Relaxed surfaces of RuRh4Pd2 (R-3m)

Miller indices refer to the conventional cell with roughly a = 2.7 Å, c = 46.2 Å. A slab's termination, or an adsorbate's site, needn't be the most stable one. Unless it was free, the lattice is the bulk crystal's, which may come from another functional.

A (0001) slab (2 Pd, 4 Rh and 1 Ru atoms), relaxed in PBEsol:
7
Lattice="2.6848 0 0 -1.3424 2.3251 0 0 0 27.5568" pbc="T T F"
Pd 0 0 7.218
Rh 0 1.55 9.462
Rh 1.342 0.775 11.626
Ru 0 0 13.778
Rh 0 1.55 15.931
Rh 1.342 0.775 18.095
Pd 0 0 20.338
